Relaxed structures: Fm-3m Cu(100) on P-6m2 WN(10-12)

5 cells of Cu(100) on 2 of WN(10-12), with [031] along [1-210]; the film is strained by +1.2% and +0.8% in the plane and −1.4% along its normal. The learned potential PET-MAD placed the film on the substrate, for up to three pairs of terminations. DFT then relaxed up to 6 Å on each side of the interface, with the rest of the substrate held and the rest of the film rigid, and the same atoms of each slab alone.

The interface (Cu35N20W20), relaxed in r2SCAN+rVV10:
75
Lattice="5.6898 0 0 0 5.7113 0 0 0 38.4" pbc="T T F"
N 0.001 4.774 7.263
N 2.846 4.774 7.263
W 1.426 3.651 7.996
W 4.271 3.651 7.996
N 1.424 1.555 8.425
N 4.269 1.555 8.425
W 0.001 0.154 9.051
W 2.846 0.154 9.051
N 0.004 3.664 9.625
N 2.849 3.664 9.625
W 1.425 2.228 10.396
W 4.27 2.228 10.396
N 1.422 0.119 10.731
N 4.267 0.119 10.731
W 0.001 4.408 11.601
W 2.846 4.408 11.601
N 0 2.233 12.017
N 2.845 2.233 12.017
W 1.422 0.795 12.838
W 4.267 0.795 12.838
N 1.422 4.359 13.254
N 4.267 4.359 13.254
W 0 2.962 14.064
W 2.846 2.961 14.061
N 0.008 0.798 14.497
N 2.84 0.788 14.497
W 4.274 5.111 15.315
W 1.425 5.024 15.379
N 1.426 2.954 15.646
N 4.271 2.952 15.746
W 0.012 1.545 16.543
W 2.844 1.546 16.53
N 2.896 5.121 16.869
N 5.652 5.139 16.868
W 4.232 3.598 17.843
N 4.269 1.533 18.035
N 1.436 1.418 18.07
W 0.084 0.002 18.924
W 2.794 0.045 18.906
W 1.394 3.293 18.898
Cu 5.143 3.806 20.676
Cu 2.982 2.652 20.776
Cu 0.719 1.636 20.888
Cu 4.173 0.399 20.979
Cu 1.707 4.922 20.983
Cu 2.401 0.973 22.627
Cu 4.671 2.153 22.628
Cu 3.52 4.359 22.62
Cu 1.23 3.251 22.666
Cu 0.104 5.542 22.683
Cu 4.09 0.403 24.384
Cu 0.683 1.539 24.395
Cu 2.954 2.676 24.39
Cu 5.224 3.83 24.401
Cu 1.83 4.971 24.39
Cu 2.387 0.97 26.147
Cu 4.663 2.112 26.147
Cu 1.249 3.255 26.147
Cu 3.525 4.397 26.147
Cu 0.111 5.539 26.147
Cu 4.094 0.4 27.874
Cu 0.68 1.542 27.874
Cu 2.956 2.685 27.874
Cu 5.232 3.827 27.874
Cu 1.818 4.969 27.874
Cu 2.385 0.97 29.629
Cu 4.661 2.112 29.629
Cu 1.247 3.254 29.629
Cu 3.523 4.396 29.629
Cu 0.11 5.539 29.629
Cu 4.091 0.399 31.321
Cu 0.677 1.541 31.321
Cu 2.953 2.683 31.321
Cu 5.229 3.825 31.321
Cu 1.815 4.968 31.321

The strained slab of Fm-3m Cu(100) alone (Cu35), relaxed in r2SCAN+rVV10:
35
Lattice="5.6898 0 0 0 5.7113 0 0 0 24" pbc="T T F"
Cu 4.161 0.397 6.794
Cu 0.748 1.538 6.794
Cu 3.024 2.681 6.794
Cu 5.3 3.824 6.794
Cu 1.886 4.966 6.794
Cu 2.455 0.968 8.495
Cu 4.731 2.11 8.495
Cu 1.317 3.252 8.495
Cu 3.593 4.394 8.495
Cu 0.179 5.537 8.495
Cu 4.162 0.397 10.251
Cu 0.748 1.539 10.251
Cu 3.025 2.681 10.25
Cu 5.3 3.824 10.25
Cu 1.887 4.966 10.25
Cu 2.456 0.968 12.001
Cu 4.732 2.11 12.001
Cu 1.318 3.252 12.001
Cu 3.594 4.395 12.001
Cu 0.18 5.537 12.001
Cu 4.163 0.398 13.728
Cu 0.749 1.54 13.728
Cu 3.025 2.682 13.728
Cu 5.301 3.825 13.728
Cu 1.887 4.967 13.728
Cu 2.454 0.967 15.483
Cu 4.73 2.11 15.483
Cu 1.316 3.252 15.483
Cu 3.592 4.394 15.483
Cu 0.178 5.536 15.483
Cu 4.16 0.396 17.175
Cu 0.746 1.539 17.175
Cu 3.022 2.681 17.175
Cu 5.298 3.823 17.175
Cu 1.884 4.965 17.175
